Relaxed crystal structures

Ca8Bi5As (I-4), relaxed in r2SCAN+rVV10:
{"group": "I-4", "cell": {"a": 9.447, "c": 9.543}, "sites": [["Ca", "8g", 0.0703, 0.1922, 0.3024], ["Ca", "8g", 0.0741, 0.3297, 0.9594], ["Bi", "2a", 0, 0, 0], ["Bi", "8g", 0.122, 0.2519, 0.6308], ["As", "2c", 0, 0.5, 0.25]]}

CaLa2Bi2 (I4/mmm), relaxed in r2SCAN+rVV10:
{"group": "I4/mmm", "cell": {"a": 4.731, "c": 30.941}, "sites": [["Ca", "4c", 0, 0.5, 0], ["La", "4e", 0, 0, 0.0993], ["La", "4e", 0, 0, 0.3052], ["Bi", "4e", 0, 0, 0.2007], ["Bi", "4e", 0, 0, 0.4225]]}
